Relaxed crystal structures

Hg8Cd3MoTe12 (P1), relaxed in r2SCAN+rVV10:
{"group": "P1", "cell": {"a": 7.871, "b": 8.027, "c": 15.353, "alpha": 83.99, "beta": 77.64, "gamma": 60.65}, "sites": [["Hg", "1a", 0.9173, 0.1664, 0.0001], ["Hg", "1a", 0.8135, 0.8202, 0.2381], ["Hg", "1a", 0.4744, 0.4925, 0.2575], ["Hg", "1a", 0.2648, 0.4737, -0.0003], ["Hg", "1a", 0.4506, 0.1358, 0.5014], ["Hg", "1a", 0.351, 0.8193, 0.7608], ["Hg", "1a", 0.0277, 0.4866, 0.7412], ["Hg", "1a", 0.7616, 0.5094, 0.5009], ["Mo", "1a", 0.1059, 0.8218, 0.4968], ["Cd", "1a", 0.1484, 0.1515, 0.2561], ["Cd", "1a", 0.5899, 0.8194, 0.9982], ["Cd", "1a", 0.6944, 0.1506, 0.7429], ["Te", "1a", 0.9086, 0.8196, 0.0531], ["Te", "1a", 0.4674, 0.1493, 0.3137], ["Te", "1a", 0.2342, 0.1476, 0.0666], ["Te", "1a", 0.1112, 0.8228, 0.3185], ["Te", "1a", 0.7965, 0.4914, 0.3133], ["Te", "1a", 0.5619, 0.4921, 0.0667], ["Te", "1a", 0.3919, 0.8222, 0.571], ["Te", "1a", 0.9951, 0.1603, 0.8111], ["Te", "1a", 0.7679, 0.1513, 0.5539], ["Te", "1a", 0.6727, 0.8194, 0.8102], ["Te", "1a", 0.3368, 0.4783, 0.8108], ["Te", "1a", 0.0974, 0.4928, 0.5525]]}

Hg8Cd3WTe12 (P1), relaxed in r2SCAN+rVV10:
{"group": "P1", "cell": {"a": 8.013, "b": 8.029, "c": 15.18, "alpha": 84.95, "beta": 79.9, "gamma": 59.91}, "sites": [["Hg", "1a", 0.9173, 0.1664, 0.0001], ["Hg", "1a", 0.8277, 0.8269, 0.2478], ["Hg", "1a", 0.5131, 0.4845, 0.252], ["Hg", "1a", 0.255, 0.4899, 0.0014], ["Hg", "1a", 0.4142, 0.1594, 0.5103], ["Hg", "1a", 0.3261, 0.8274, 0.7517], ["Hg", "1a", 0.0051, 0.5026, 0.7502], ["Hg", "1a", 0.7504, 0.496, 0.5118], ["W", "1a", 0.0872, 0.8292, 0.4949], ["Cd", "1a", 0.1685, 0.1667, 0.2529], ["Cd", "1a", 0.5872, 0.8288, 0.998], ["Cd", "1a", 0.6794, 0.1531, 0.7481], ["Te", "1a", 0.902, 0.8288, 0.058], ["Te", "1a", 0.482, 0.1602, 0.3154], ["Te", "1a", 0.233, 0.1582, 0.0633], ["Te", "1a", 0.146, 0.8275, 0.3187], ["Te", "1a", 0.8156, 0.4955, 0.3164], ["Te", "1a", 0.5638, 0.4991, 0.0619], ["Te", "1a", 0.3655, 0.8275, 0.5585], ["Te", "1a", 0.982, 0.1693, 0.8091], ["Te", "1a", 0.7651, 0.1292, 0.5574], ["Te", "1a", 0.6441, 0.8297, 0.8084], ["Te", "1a", 0.3257, 0.4857, 0.8099], ["Te", "1a", 0.0684, 0.5297, 0.5577]]}

Hg8Cd3RuTe12 (P1), relaxed in r2SCAN+rVV10:
{"group": "P1", "cell": {"a": 7.985, "b": 7.989, "c": 15.009, "alpha": 84.85, "beta": 79.76, "gamma": 59.98}, "sites": [["Hg", "1a", 0.9173, 0.1664, 0.0001], ["Hg", "1a", 0.8384, 0.8283, 0.2536], ["Hg", "1a", 0.5, 0.4963, 0.2565], ["Hg", "1a", 0.2544, 0.4919, 0.0012], ["Hg", "1a", 0.4152, 0.1633, 0.5128], ["Hg", "1a", 0.33, 0.8292, 0.7463], ["Hg", "1a", 0.007, 0.5039, 0.7445], ["Hg", "1a", 0.7487, 0.4976, 0.5131], ["Ru", "1a", 0.0867, 0.8305, 0.5006], ["Cd", "1a", 0.1678, 0.1647, 0.2561], ["Cd", "1a", 0.5876, 0.8289, 0.9991], ["Cd", "1a", 0.6798, 0.1557, 0.7446], ["Te", "1a", 0.9015, 0.8292, 0.0611], ["Te", "1a", 0.4826, 0.1611, 0.3166], ["Te", "1a", 0.2325, 0.1583, 0.0647], ["Te", "1a", 0.1435, 0.8306, 0.3291], ["Te", "1a", 0.8144, 0.4971, 0.3168], ["Te", "1a", 0.5628, 0.4993, 0.0641], ["Te", "1a", 0.3696, 0.8298, 0.5531], ["Te", "1a", 0.9832, 0.1703, 0.8078], ["Te", "1a", 0.7676, 0.1312, 0.5523], ["Te", "1a", 0.6458, 0.8304, 0.8077], ["Te", "1a", 0.3249, 0.4885, 0.8086], ["Te", "1a", 0.0693, 0.5304, 0.5519]]}

Hg8Cd3RuTe12 (P1), relaxed in r2SCANh:
{"group": "P1", "cell": {"a": 8.003, "b": 8.005, "c": 15.153, "alpha": 85.41, "beta": 80.02, "gamma": 59.99}, "sites": [["Hg", "1a", 0.9173, 0.1664, 0.0001], ["Hg", "1a", 0.8406, 0.8312, 0.2514], ["Hg", "1a", 0.4952, 0.5029, 0.2541], ["Hg", "1a", 0.2568, 0.4907, -0.0007], ["Hg", "1a", 0.4166, 0.1626, 0.5011], ["Hg", "1a", 0.3319, 0.8292, 0.7478], ["Hg", "1a", 0.0066, 0.4998, 0.7451], ["Hg", "1a", 0.7522, 0.4984, 0.5015], ["Ru", "1a", 0.084, 0.832, 0.5028], ["Cd", "1a", 0.1665, 0.1631, 0.2546], ["Cd", "1a", 0.5878, 0.8306, 0.9999], ["Cd", "1a", 0.6786, 0.1552, 0.7449], ["Te", "1a", 0.9041, 0.829, 0.0622], ["Te", "1a", 0.4827, 0.1651, 0.3119], ["Te", "1a", 0.2315, 0.161, 0.0653], ["Te", "1a", 0.1405, 0.8342, 0.3309], ["Te", "1a", 0.8135, 0.5011, 0.3124], ["Te", "1a", 0.5617, 0.5014, 0.0649], ["Te", "1a", 0.3776, 0.831, 0.555], ["Te", "1a", 0.9822, 0.1687, 0.8098], ["Te", "1a", 0.7554, 0.143, 0.5528], ["Te", "1a", 0.6476, 0.8298, 0.8098], ["Te", "1a", 0.3231, 0.4905, 0.809], ["Te", "1a", 0.0681, 0.5202, 0.5539]]}

Hg8Cd3MnTe12 (P1), relaxed in r2SCAN+rVV10:
{"group": "P1", "cell": {"a": 7.962, "b": 7.962, "c": 15.251, "alpha": 85.03, "beta": 80.04, "gamma": 59.99}, "sites": [["Hg", "1a", 0.9173, 0.1664, 0.0001], ["Hg", "1a", 0.8369, 0.8321, 0.251], ["Hg", "1a", 0.4986, 0.5012, 0.252], ["Hg", "1a", 0.2523, 0.4971, 0.0004], ["Hg", "1a", 0.4176, 0.1644, 0.5012], ["Hg", "1a", 0.3335, 0.8321, 0.7491], ["Hg", "1a", 0.002, 0.4997, 0.7487], ["Hg", "1a", 0.7511, 0.4986, 0.5015], ["Mn", "1a", 0.0844, 0.8316, 0.5008], ["Cd", "1a", 0.1674, 0.1628, 0.2515], ["Cd", "1a", 0.5851, 0.8318, 0.9999], ["Cd", "1a", 0.6693, 0.1642, 0.7481], ["Te", "1a", 0.8977, 0.8316, 0.0631], ["Te", "1a", 0.48, 0.1653, 0.313], ["Te", "1a", 0.2309, 0.1635, 0.0641], ["Te", "1a", 0.1447, 0.8327, 0.3197], ["Te", "1a", 0.8147, 0.4983, 0.3133], ["Te", "1a", 0.563, 0.5, 0.064], ["Te", "1a", 0.3879, 0.8313, 0.5607], ["Te", "1a", 0.9795, 0.1669, 0.8121], ["Te", "1a", 0.7413, 0.1548, 0.5606], ["Te", "1a", 0.6462, 0.8328, 0.8124], ["Te", "1a", 0.3158, 0.4967, 0.8124], ["Te", "1a", 0.0651, 0.5082, 0.5606]]}

Hg8Cd3CrTe12 (P1), relaxed in r2SCAN+rVV10:
{"group": "P1", "cell": {"a": 7.896, "b": 7.985, "c": 15.294, "alpha": 84.39, "beta": 78.51, "gamma": 60.37}, "sites": [["Hg", "1a", 0.9173, 0.1664, 0.0001], ["Hg", "1a", 0.8246, 0.8236, 0.243], ["Hg", "1a", 0.4818, 0.4946, 0.2573], ["Hg", "1a", 0.2616, 0.4808, -0.0001], ["Hg", "1a", 0.4385, 0.1426, 0.503], ["Hg", "1a", 0.346, 0.8226, 0.7568], ["Hg", "1a", 0.0199, 0.4902, 0.7423], ["Hg", "1a", 0.7595, 0.5018, 0.502], ["Cr", "1a", 0.1007, 0.8231, 0.4985], ["Cd", "1a", 0.1552, 0.1541, 0.2549], ["Cd", "1a", 0.5887, 0.8224, 0.9991], ["Cd", "1a", 0.6872, 0.1537, 0.7435], ["Te", "1a", 0.905, 0.8231, 0.0571], ["Te", "1a", 0.472, 0.153, 0.3143], ["Te", "1a", 0.2333, 0.1524, 0.0661], ["Te", "1a", 0.123, 0.8259, 0.3205], ["Te", "1a", 0.8029, 0.4935, 0.3135], ["Te", "1a", 0.562, 0.4941, 0.0671], ["Te", "1a", 0.3903, 0.8219, 0.5675], ["Te", "1a", 0.9897, 0.1622, 0.8114], ["Te", "1a", 0.761, 0.1475, 0.5552], ["Te", "1a", 0.6642, 0.8227, 0.8113], ["Te", "1a", 0.3303, 0.4827, 0.8113], ["Te", "1a", 0.0862, 0.4981, 0.5544]]}

Hg8Cd3FeTe12 (P1), relaxed in r2SCAN+rVV10:
{"group": "P1", "cell": {"a": 7.929, "b": 7.947, "c": 15.214, "alpha": 84.8, "beta": 79.91, "gamma": 59.94}, "sites": [["Hg", "1a", 0.9173, 0.1664, 0.0001], ["Hg", "1a", 0.8418, 0.8293, 0.2518], ["Hg", "1a", 0.4949, 0.5013, 0.2538], ["Hg", "1a", 0.253, 0.4938, 0.0008], ["Hg", "1a", 0.4132, 0.1651, 0.5031], ["Hg", "1a", 0.3334, 0.8324, 0.7471], ["Hg", "1a", 0.0027, 0.5027, 0.7484], ["Hg", "1a", 0.754, 0.4941, 0.503], ["Fe", "1a", 0.0849, 0.8321, 0.5013], ["Cd", "1a", 0.1669, 0.1612, 0.2542], ["Cd", "1a", 0.5856, 0.8303, 1.0004], ["Cd", "1a", 0.6723, 0.163, 0.747], ["Te", "1a", 0.899, 0.8304, 0.0635], ["Te", "1a", 0.4819, 0.1622, 0.3141], ["Te", "1a", 0.2308, 0.1608, 0.0661], ["Te", "1a", 0.1435, 0.8308, 0.3256], ["Te", "1a", 0.8137, 0.4978, 0.3141], ["Te", "1a", 0.5624, 0.4991, 0.0653], ["Te", "1a", 0.381, 0.8304, 0.5592], ["Te", "1a", 0.9806, 0.1687, 0.8117], ["Te", "1a", 0.7501, 0.1457, 0.5593], ["Te", "1a", 0.645, 0.8336, 0.8125], ["Te", "1a", 0.3183, 0.4956, 0.8124], ["Te", "1a", 0.0654, 0.518, 0.559]]}

Hg8Cd3VTe12 (P1), relaxed in r2SCAN+rVV10:
{"group": "P1", "cell": {"a": 7.967, "b": 7.943, "c": 15.324, "alpha": 84.51, "beta": 78.99, "gamma": 59.91}, "sites": [["Hg", "1a", 0.9173, 0.1664, 0.0001], ["Hg", "1a", 0.8229, 0.8245, 0.245], ["Hg", "1a", 0.4836, 0.4966, 0.2562], ["Hg", "1a", 0.2604, 0.4832, 0.0001], ["Hg", "1a", 0.4307, 0.1579, 0.5026], ["Hg", "1a", 0.345, 0.8244, 0.7603], ["Hg", "1a", 0.0169, 0.4936, 0.7431], ["Hg", "1a", 0.7648, 0.4885, 0.5023], ["V", "1a", 0.1176, 0.8243, 0.4973], ["Cd", "1a", 0.1569, 0.1551, 0.2539], ["Cd", "1a", 0.5887, 0.8237, 1.0016], ["Cd", "1a", 0.6853, 0.1545, 0.7452], ["Te", "1a", 0.9028, 0.8242, 0.0592], ["Te", "1a", 0.4697, 0.1559, 0.3146], ["Te", "1a", 0.2308, 0.1543, 0.0662], ["Te", "1a", 0.1225, 0.8273, 0.32], ["Te", "1a", 0.8023, 0.4926, 0.3143], ["Te", "1a", 0.5605, 0.4943, 0.0672], ["Te", "1a", 0.4037, 0.8233, 0.57], ["Te", "1a", 0.9867, 0.1646, 0.812], ["Te", "1a", 0.7618, 0.1361, 0.5578], ["Te", "1a", 0.6612, 0.8243, 0.8146], ["Te", "1a", 0.3272, 0.4841, 0.812], ["Te", "1a", 0.0751, 0.5116, 0.5562]]}

Hg8Cd3TiTe12 (P1), relaxed in r2SCAN+rVV10:
{"group": "P1", "cell": {"a": 7.976, "b": 7.977, "c": 15.282, "alpha": 85.05, "beta": 80.05, "gamma": 60}, "sites": [["Hg", "1a", 0.9173, 0.1664, 0.0001], ["Hg", "1a", 0.8367, 0.832, 0.25], ["Hg", "1a", 0.4995, 0.5008, 0.2507], ["Hg", "1a", 0.252, 0.4977, 0.0003], ["Hg", "1a", 0.4178, 0.1646, 0.5], ["Hg", "1a", 0.3353, 0.8319, 0.7494], ["Hg", "1a", 0.0026, 0.4979, 0.7496], ["Hg", "1a", 0.7523, 0.4979, 0.5003], ["Ti", "1a", 0.0848, 0.8317, 0.5002], ["Cd", "1a", 0.1681, 0.1651, 0.2503], ["Cd", "1a", 0.5851, 0.8321, 0.9995], ["Cd", "1a", 0.6684, 0.1654, 0.7492], ["Te", "1a", 0.8977, 0.8319, 0.0624], ["Te", "1a", 0.4807, 0.1656, 0.3121], ["Te", "1a", 0.2313, 0.1639, 0.0632], ["Te", "1a", 0.1456, 0.8339, 0.3171], ["Te", "1a", 0.8149, 0.4986, 0.3123], ["Te", "1a", 0.5635, 0.5002, 0.0631], ["Te", "1a", 0.3905, 0.8313, 0.5611], ["Te", "1a", 0.9802, 0.1659, 0.8123], ["Te", "1a", 0.7384, 0.1575, 0.5615], ["Te", "1a", 0.6474, 0.8327, 0.8123], ["Te", "1a", 0.3157, 0.4975, 0.8125], ["Te", "1a", 0.065, 0.5061, 0.5613]]}

CuHg8Cd3Te12 (P1), relaxed in r2SCAN+rVV10:
{"group": "P1", "cell": {"a": 7.894, "b": 7.894, "c": 15.16, "alpha": 85.15, "beta": 80.14, "gamma": 60.05}, "sites": [["Hg", "1a", 0.9173, 0.1664, 0.0001], ["Hg", "1a", 0.8427, 0.8319, 0.2549], ["Hg", "1a", 0.4891, 0.5087, 0.2566], ["Hg", "1a", 0.2529, 0.4974, -0.0004], ["Hg", "1a", 0.4154, 0.1651, 0.5077], ["Hg", "1a", 0.335, 0.8314, 0.7436], ["Hg", "1a", 0.0032, 0.4989, 0.7425], ["Hg", "1a", 0.7469, 0.4977, 0.5079], ["Cu", "1a", 0.0828, 0.8322, 0.502], ["Cd", "1a", 0.1663, 0.1604, 0.2546], ["Cd", "1a", 0.5851, 0.8306, 1.0001], ["Cd", "1a", 0.6708, 0.1623, 0.7455], ["Te", "1a", 0.8976, 0.8313, 0.0654], ["Te", "1a", 0.4799, 0.1654, 0.3163], ["Te", "1a", 0.2307, 0.1633, 0.0661], ["Te", "1a", 0.1409, 0.8352, 0.3302], ["Te", "1a", 0.8129, 0.4994, 0.3164], ["Te", "1a", 0.562, 0.4995, 0.067], ["Te", "1a", 0.3726, 0.832, 0.5569], ["Te", "1a", 0.9804, 0.167, 0.8117], ["Te", "1a", 0.7567, 0.1395, 0.5581], ["Te", "1a", 0.6461, 0.8307, 0.812], ["Te", "1a", 0.3156, 0.496, 0.8113], ["Te", "1a", 0.0651, 0.5242, 0.5562]]}
